Relaxed crystal structures

LuAsO4 (I41/amd), relaxed in HSE06:
{"group": "I4_1/amd", "origin": 2, "cell": {"a": 6.983, "c": 6.235}, "sites": [["Lu", "4a", 0, 0.75, 0.125], ["As", "4b", 0, 0.25, 0.375], ["O", "16h", 0, 0.4319, 0.1984]]}

LuPaO4 (I41/amd), relaxed in HSE06:
{"group": "I4_1/amd", "origin": 2, "cell": {"a": 5.307, "c": 10.621}, "sites": [["Lu", "4a", 0, 0.75, 0.125], ["Pa", "4b", 0, 0.25, 0.375], ["O", "16f", 0.2579, 0, 0]]}

LaPaO4 (I41/amd), relaxed in HSE06:
{"group": "I4_1/amd", "origin": 2, "cell": {"a": 5.536, "c": 10.832}, "sites": [["La", "4a", 0, 0.75, 0.125], ["Pa", "4b", 0, 0.25, 0.375], ["O", "16f", 0.2748, 0, 0]]}

LuPaO4 (R-3m), relaxed in HSE06:
{"group": "R-3m", "cell": {"a": 3.827, "c": 17.892}, "sites": [["Lu", "3a", 0, 0, 0], ["Pa", "3b", 0, 0, 0.5], ["O", "6c", 0, 0, 0.1298], ["O", "6c", 0, 0, 0.3798]]}

LuUO4 (I41/amd), relaxed in HSE06:
{"group": "I4_1/amd", "origin": 2, "cell": {"a": 5.288, "c": 10.542}, "sites": [["Lu", "4a", 0, 0.75, 0.125], ["U", "4b", 0, 0.25, 0.375], ["O", "16f", 0.2595, 0, 0]]}

LuPaO4 (P4/mmm), relaxed in HSE06:
{"group": "P4/mmm", "cell": {"a": 3.756, "c": 5.297}, "sites": [["Lu", "1a", 0, 0, 0], ["Pa", "1d", 0.5, 0.5, 0.5], ["O", "4i", 0, 0.5, 0.2576]]}

LuAsO4 (I41/a), relaxed in r2SCAN:
{"group": "I4_1/a", "origin": 2, "cell": {"a": 4.935, "c": 11.038}, "sites": [["As", "4a", 0, 0.25, 0.125], ["Lu", "4b", 0, 0.25, 0.625], ["O", "16f", 0.1513, -0.0035, 0.2043]]}

Lu2Ge2O7 (Fd-3m), relaxed in r2SCAN:
{"group": "Fd-3m", "origin": 2, "cell": {"a": 9.815}, "sites": [["Lu", "16d", 0.5, 0.5, 0.5], ["Ge", "16c", 0, 0, 0], ["O", "48f", 0.3282, 0.125, 0.125], ["O", "8b", 0.375, 0.375, 0.375]]}

LaLu3Pa4O16 (P-4m2), relaxed in HSE06:
{"group": "P-4m2", "cell": {"a": 5.365, "c": 10.685}, "sites": [["La", "1a", 0, 0, 0], ["Lu", "1c", 0.5, 0.5, 0.5], ["Lu", "2g", 0, 0.5, 0.2533], ["Pa", "1b", 0.5, 0.5, 0], ["Pa", "1d", 0, 0, 0.5], ["Pa", "2g", 0, 0.5, 0.7473], ["O", "8l", 0.2656, 0.2563, 0.1296], ["O", "8l", 0.2496, 0.2408, 0.3764]]}

Lu2Ge2O7 (Fd-3m), relaxed in HSE06:
{"group": "Fd-3m", "origin": 2, "cell": {"a": 9.816}, "sites": [["Lu", "16d", 0.5, 0.5, 0.5], ["Ge", "16c", 0, 0, 0], ["O", "48f", 0.3278, 0.125, 0.125], ["O", "8b", 0.375, 0.375, 0.375]]}

LuPaO4 (P42/mmc), relaxed in HSE06:
{"group": "P4_2/mmc", "cell": {"a": 5.306, "c": 10.623}, "sites": [["Lu", "2e", 0, 0, 0.25], ["Lu", "2c", 0, 0.5, 0], ["Pa", "2f", 0.5, 0.5, 0.25], ["Pa", "2d", 0, 0.5, 0.5], ["O", "16r", 0.2578, 0.2498, 0.125]]}
